Relaxed structures from a DFT study of acetic acid adsorbed on bare GaAs(110)

They can include metastable forms and reference structures, such as a clean host or a free molecule. Learned potentials proposed many of the starting structures, and made any amorphous part.

A slab (30 As, 2 C, 30 Ga, 4 H and 2 O atoms), relaxed in r2SCAN+rVV10 with the first 24 atoms held:
68
Lattice="11.9803 0 0 0 11.2952 0 0 0 29" pbc="T T F"
As 1.997 1.584 5
As 5.99 1.583 5.001
As 9.984 1.584 5
As 1.997 7.231 5
As 5.99 7.231 5
As 9.984 7.231 5
Ga 0 0.397 5.671
Ga 3.993 0.396 5.671
Ga 7.987 0.396 5.671
Ga 0 6.044 5.671
Ga 3.993 6.044 5.671
Ga 7.987 6.044 5.671
Ga 1.996 2.787 7.159
Ga 5.99 2.787 7.159
Ga 9.984 2.787 7.159
As 0 4.211 7.239
As 3.993 4.21 7.239
As 7.987 4.21 7.239
Ga 1.997 8.434 7.158
Ga 5.99 8.434 7.159
Ga 9.984 8.434 7.158
As 0 9.858 7.238
As 3.994 9.858 7.238
As 7.987 9.858 7.238
Ga 3.994 0 9.227
As 1.995 1.429 9.231
As 5.991 1.432 9.229
As 9.984 1.426 9.23
Ga 0.001 5.645 9.233
Ga 3.992 5.645 9.231
Ga 7.99 5.653 9.227
As 1.996 7.079 9.23
As 5.989 7.08 9.238
As 9.986 7.084 9.233
Ga 0.001 11.289 9.235
Ga 7.983 11.29 9.237
As 0.009 4.202 11.221
As 3.989 4.186 11.21
As 7.988 4.203 11.206
As 0.003 9.859 11.237
As 3.989 9.896 11.214
As 7.98 9.866 11.245
Ga 1.997 2.757 11.32
Ga 5.994 2.773 11.309
Ga 9.987 2.788 11.296
Ga 9.98 8.445 11.3
Ga 2.017 8.452 11.286
Ga 5.966 8.464 11.294
Ga 7.97 0.42 12.806
Ga 11.979 0.407 12.801
Ga 3.978 6.006 12.774
Ga 8.025 6.01 12.787
Ga 11.977 6.035 12.78
Ga 4.002 0.257 13.001
As 1.999 7.22 13.44
As 5.997 7.169 13.417
As 1.993 1.577 13.475
As 5.985 1.611 13.457
As 9.981 1.593 13.459
As 9.991 7.232 13.466
O 4.306 10.142 14.441
H 5.066 8.243 15.364
C 3.836 9.657 15.474
H 1.77 9.718 15.738
O 4.378 8.585 15.996
H 2.573 11.259 16.067
C 2.65 10.182 16.195
H 2.678 9.9 17.244

A slab (30 As, 2 C, 30 Ga, 4 H and 2 O atoms), relaxed in r2SCAN+rVV10 with the first 24 atoms held:
68
Lattice="11.9803 0 0 0 11.2952 0 0 0 29" pbc="T T F"
As 1.997 1.584 5
As 5.99 1.583 5.001
As 9.984 1.584 5
As 1.997 7.231 5
As 5.99 7.231 5
As 9.984 7.231 5
Ga 0 0.397 5.671
Ga 3.993 0.396 5.671
Ga 7.987 0.396 5.671
Ga 0 6.044 5.671
Ga 3.993 6.044 5.671
Ga 7.987 6.044 5.671
Ga 1.996 2.787 7.159
Ga 5.99 2.787 7.159
Ga 9.984 2.787 7.159
As 0 4.211 7.239
As 3.993 4.21 7.239
As 7.987 4.21 7.239
Ga 1.997 8.434 7.158
Ga 5.99 8.434 7.159
Ga 9.984 8.434 7.158
As 0 9.858 7.238
As 3.994 9.858 7.238
As 7.987 9.858 7.238
Ga 3.994 0 9.228
As 1.994 1.428 9.231
As 5.99 1.432 9.229
As 9.983 1.426 9.23
Ga 0 5.645 9.232
Ga 3.991 5.644 9.231
Ga 7.989 5.652 9.227
As 1.995 7.078 9.229
As 5.989 7.08 9.238
As 9.985 7.083 9.233
Ga 0 11.289 9.235
Ga 7.983 11.289 9.237
As 0.008 4.201 11.22
As 3.989 4.186 11.21
As 7.986 4.203 11.206
As 0.002 9.859 11.237
As 3.988 9.896 11.215
As 7.979 9.865 11.245
Ga 1.996 2.758 11.319
Ga 5.992 2.772 11.31
Ga 9.986 2.787 11.296
Ga 9.979 8.444 11.3
Ga 2.016 8.451 11.285
Ga 5.965 8.464 11.294
Ga 7.968 0.419 12.806
Ga 11.977 0.407 12.8
Ga 3.978 6.006 12.774
Ga 8.024 6.011 12.787
Ga 11.975 6.034 12.779
Ga 3.999 0.257 13.002
As 1.998 7.217 13.438
As 5.996 7.17 13.417
As 1.991 1.578 13.473
As 5.983 1.61 13.457
As 9.979 1.593 13.459
As 9.99 7.231 13.465
O 4.294 10.146 14.447
H 5.056 8.244 15.366
C 3.806 9.641 15.463
H 1.735 9.659 15.678
O 4.354 8.572 15.988
H 2.498 11.213 16.04
C 2.594 10.136 16.16
H 2.602 9.846 17.207

A slab (30 As, 2 C, 30 Ga, 4 H and 2 O atoms), relaxed in r2SCAN+rVV10 with the first 24 atoms held:
68
Lattice="11.9803 0 0 0 11.2952 0 0 0 29" pbc="T T F"
As 1.997 1.584 5
As 5.99 1.583 5.001
As 9.984 1.584 5
As 1.997 7.231 5
As 5.99 7.231 5
As 9.984 7.231 5
Ga 0 0.397 5.671
Ga 3.993 0.396 5.671
Ga 7.987 0.396 5.671
Ga 0 6.044 5.671
Ga 3.993 6.044 5.671
Ga 7.987 6.044 5.671
Ga 1.996 2.787 7.159
Ga 5.99 2.787 7.159
Ga 9.984 2.787 7.159
As 0 4.211 7.239
As 3.993 4.21 7.239
As 7.987 4.21 7.239
Ga 1.997 8.434 7.158
Ga 5.99 8.434 7.159
Ga 9.984 8.434 7.158
As 0 9.858 7.238
As 3.994 9.858 7.238
As 7.987 9.858 7.238
Ga 3.993 0 9.227
As 1.995 1.432 9.229
As 5.992 1.429 9.232
As 9.983 1.427 9.231
Ga 3.995 5.645 9.231
Ga 7.986 5.645 9.233
Ga 11.978 5.653 9.227
As 1.997 7.081 9.238
As 5.991 7.079 9.23
As 9.981 7.084 9.233
Ga 0.003 11.289 9.237
Ga 7.986 11.289 9.235
As 3.997 4.187 11.21
As 7.977 4.202 11.222
As 11.979 4.204 11.206
As 0.005 9.866 11.245
As 3.997 9.896 11.213
As 7.984 9.859 11.237
Ga 1.993 2.773 11.309
Ga 5.99 2.758 11.32
Ga 9.979 2.788 11.296
Ga 9.987 8.445 11.3
Ga 2.02 8.464 11.293
Ga 5.969 8.453 11.287
Ga 0.016 0.42 12.806
Ga 7.987 0.407 12.801
Ga 4.008 6.007 12.774
Ga 7.989 6.036 12.781
Ga 11.941 6.011 12.787
Ga 3.983 0.259 12.999
As 1.989 7.169 13.416
As 5.986 7.221 13.442
As 2.001 1.613 13.456
As 5.992 1.577 13.474
As 9.985 1.593 13.459
As 9.975 7.232 13.466
O 3.677 10.146 14.438
H 2.913 8.244 15.362
C 4.142 9.661 15.474
H 6.202 9.686 15.781
O 3.597 8.589 15.996
H 5.426 11.255 16.046
C 5.323 10.184 16.203
H 5.267 9.934 17.259

A slab (30 As, 2 C, 30 Ga, 4 H and 2 O atoms), relaxed in r2SCAN+rVV10 with the first 24 atoms held:
68
Lattice="11.9803 0 0 0 11.2952 0 0 0 29" pbc="T T F"
As 1.997 1.584 5
As 5.99 1.583 5.001
As 9.984 1.584 5
As 1.997 7.231 5
As 5.99 7.231 5
As 9.984 7.231 5
Ga 0 0.397 5.671
Ga 3.993 0.396 5.671
Ga 7.987 0.396 5.671
Ga 0 6.044 5.671
Ga 3.993 6.044 5.671
Ga 7.987 6.044 5.671
Ga 1.996 2.787 7.159
Ga 5.99 2.787 7.159
Ga 9.984 2.787 7.159
As 0 4.211 7.239
As 3.993 4.21 7.239
As 7.987 4.21 7.239
Ga 1.997 8.434 7.158
Ga 5.99 8.434 7.159
Ga 9.984 8.434 7.158
As 0 9.858 7.238
As 3.994 9.858 7.238
As 7.987 9.858 7.238
Ga 7.99 0.004 9.227
As 1.995 1.431 9.233
As 5.99 1.431 9.238
As 9.987 1.435 9.233
Ga 0.002 5.641 9.237
Ga 7.985 5.643 9.236
Ga 3.991 5.65 9.222
As 1.994 7.08 9.233
As 5.99 7.08 9.23
As 9.985 7.075 9.231
Ga 0.002 11.29 9.233
Ga 3.991 11.292 9.232
As 0.004 4.212 11.238
As 3.987 4.247 11.199
As 7.983 4.215 11.242
As 3.987 9.838 11.216
As 0.01 9.852 11.225
As 7.989 9.851 11.209
Ga 2.016 2.802 11.295
Ga 5.965 2.818 11.29
Ga 9.983 2.795 11.301
Ga 1.996 8.406 11.325
Ga 5.992 8.427 11.306
Ga 9.99 8.436 11.297
Ga 0.004 0.392 12.786
Ga 3.962 0.366 12.78
Ga 8.025 0.368 12.787
Ga 0.008 6.049 12.809
Ga 7.984 6.063 12.8
Ga 3.998 5.898 12.981
As 5.991 1.52 13.412
As 5.991 7.248 13.448
As 1.997 1.587 13.461
As 9.991 1.585 13.466
As 2.003 7.221 13.478
As 9.987 7.24 13.46
O 4.224 4.444 14.396
H 5.424 2.78 15.326
C 4.538 4.419 15.591
O 5.192 3.397 16.078
H 4.858 6.37 16.278
H 3.196 5.824 16.421
C 4.233 5.512 16.547
H 4.436 5.218 17.572

A slab (30 As and 30 Ga atoms), relaxed in r2SCAN+rVV10 with the first 24 atoms held:
60
Lattice="11.9803 0 0 0 11.2952 0 0 0 25" pbc="T T F"
As 1.997 1.584 5
As 5.99 1.583 5.001
As 9.984 1.584 5
As 1.997 7.231 5
As 5.99 7.231 5
As 9.984 7.231 5
Ga 0 0.397 5.671
Ga 3.993 0.396 5.671
Ga 7.987 0.396 5.671
Ga 0 6.044 5.671
Ga 3.993 6.044 5.671
Ga 7.987 6.044 5.671
Ga 1.996 2.787 7.159
Ga 5.99 2.787 7.159
Ga 9.984 2.787 7.159
As 0 4.211 7.239
As 3.993 4.21 7.239
As 7.987 4.21 7.239
Ga 1.997 8.434 7.158
Ga 5.99 8.434 7.159
Ga 9.984 8.434 7.158
As 0 9.858 7.238
As 3.994 9.858 7.238
As 7.987 9.858 7.238
As 1.996 1.431 9.231
As 5.99 1.431 9.231
As 9.984 1.431 9.231
Ga 0 5.646 9.234
Ga 3.994 5.645 9.233
Ga 7.987 5.645 9.233
As 1.997 7.08 9.231
As 5.99 7.08 9.232
As 9.984 7.08 9.231
Ga 0 11.291 9.233
Ga 3.994 11.293 9.232
Ga 7.987 11.292 9.233
As 0 4.21 11.227
As 3.993 4.21 11.227
As 7.987 4.21 11.227
As 0 9.858 11.228
As 3.993 9.859 11.227
As 7.987 9.859 11.227
Ga 1.997 2.786 11.301
Ga 5.99 2.787 11.302
Ga 9.984 2.786 11.302
Ga 1.997 8.435 11.303
Ga 5.99 8.436 11.303
Ga 9.983 8.435 11.303
Ga 0 0.399 12.793
Ga 3.993 0.4 12.793
Ga 7.987 0.4 12.793
Ga 0 6.046 12.792
Ga 3.994 6.047 12.793
Ga 7.987 6.046 12.792
As 1.997 1.587 13.463
As 5.99 1.587 13.463
As 9.984 1.587 13.463
As 1.997 7.234 13.462
As 5.991 7.234 13.462
As 9.984 7.233 13.462
